Relaxed crystal structures

LuSiB (P-6m2), relaxed in r2SCAN:
{"group": "P-6m2", "cell": {"a": 3.509, "c": 3.938}, "sites": [["Lu", "1a", 0, 0, 0], ["Si", "1d", "1/3", "2/3", 0.5], ["B", "1f", "2/3", "1/3", 0.5]]}

LuNiSi (Pnma), relaxed in r2SCAN:
{"group": "Pnma", "cell": {"a": 6.647, "b": 4.073, "c": 7.05}, "sites": [["Lu", "4c", -0.0077, 0.25, 0.7028], ["Ni", "4c", 0.1865, 0.25, 0.0804], ["Si", "4c", 0.305, 0.25, 0.4102]]}

LuHfBi (I4/mmm), relaxed in r2SCAN:
{"group": "I4/mmm", "cell": {"a": 4.281, "c": 16.451}, "sites": [["Lu", "4e", 0, 0, 0.3274], ["Hf", "4c", 0, 0.5, 0], ["Bi", "4e", 0, 0, 0.1376]]}

LuZrBi (I4/mmm), relaxed in r2SCAN:
{"group": "I4/mmm", "cell": {"a": 4.305, "c": 16.56}, "sites": [["Lu", "4e", 0, 0, 0.3269], ["Zr", "4c", 0, 0.5, 0], ["Bi", "4e", 0, 0, 0.1381]]}

LuZrSb (I4/mmm), relaxed in r2SCAN:
{"group": "I4/mmm", "cell": {"a": 4.239, "c": 16.269}, "sites": [["Lu", "4e", 0, 0, 0.3249], ["Zr", "4c", 0, 0.5, 0], ["Sb", "4e", 0, 0, 0.1364]]}

LuHfN (P3m1), relaxed in r2SCAN:
{"group": "P3m1", "cell": {"a": 3.278, "c": 10.769}, "sites": [["Hf", "1a", 0, 0, 0], ["N", "1c", "2/3", "1/3", 0.1208], ["Lu", "1b", "1/3", "2/3", 0.2479], ["N", "1a", 0, 0, 0.38], ["Lu", "1c", "2/3", "1/3", 0.5007], ["Hf", "1b", "1/3", "2/3", 0.767]]}

LuTaN (P4/nmm), relaxed in r2SCAN:
{"group": "P4/nmm", "origin": 2, "cell": {"a": 3.423, "c": 7.871}, "sites": [["Ta", "2c", 0.25, 0.25, 0.085], ["N", "2c", 0.25, 0.25, 0.3518], ["Lu", "2c", 0.25, 0.25, 0.6459]]}

LuTaN (P4/nmm), no spin, relaxed in r2SCAN:
{"group": "P4/nmm", "origin": 2, "cell": {"a": 3.359, "c": 23.96}, "sites": [["Ta", "2c", 0.25, 0.25, 0.0348], ["Ta", "2c", 0.25, 0.25, 0.8968], ["Ta", "2c", 0.25, 0.25, 0.1645], ["N", "2c", 0.25, 0.25, 0.2521], ["Lu", "2c", 0.25, 0.25, 0.744], ["Lu", "2c", 0.25, 0.25, 0.3539], ["N", "2c", 0.25, 0.25, 0.6488], ["N", "2c", 0.25, 0.25, 0.4505], ["Lu", "2c", 0.25, 0.25, 0.5487]]}

LuHfN (P4/nmm), relaxed in r2SCAN:
{"group": "P4/nmm", "origin": 2, "cell": {"a": 3.382, "c": 8.667}, "sites": [["Hf", "2c", 0.25, 0.25, 0.1091], ["N", "2c", 0.25, 0.25, 0.3618], ["Lu", "2c", 0.25, 0.25, 0.6297]]}

LuHfC (P3m1), relaxed in r2SCAN:
{"group": "P3m1", "cell": {"a": 3.342, "c": 11.168}, "sites": [["Lu", "1a", 0, 0, 0], ["C", "1c", "2/3", "1/3", 0.1157], ["Hf", "1b", "1/3", "2/3", 0.2347], ["C", "1a", 0, 0, 0.3595], ["Hf", "1c", "2/3", "1/3", 0.4658], ["Lu", "1b", "1/3", "2/3", 0.7146]]}

LuNiGe (Pnma), relaxed in r2SCAN:
{"group": "Pnma", "cell": {"a": 6.71, "b": 4.142, "c": 7.164}, "sites": [["Lu", "4c", -0.0065, 0.25, 0.7066], ["Ni", "4c", 0.1909, 0.25, 0.0805], ["Ge", "4c", 0.3002, 0.25, 0.4097]]}

LuTaGe (I4/mmm), relaxed in r2SCAN:
{"group": "I4/mmm", "cell": {"a": 3.96, "c": 15.326}, "sites": [["Lu", "4e", 0, 0, 0.325], ["Ta", "4c", 0, 0.5, 0], ["Ge", "4e", 0, 0, 0.1286]]}
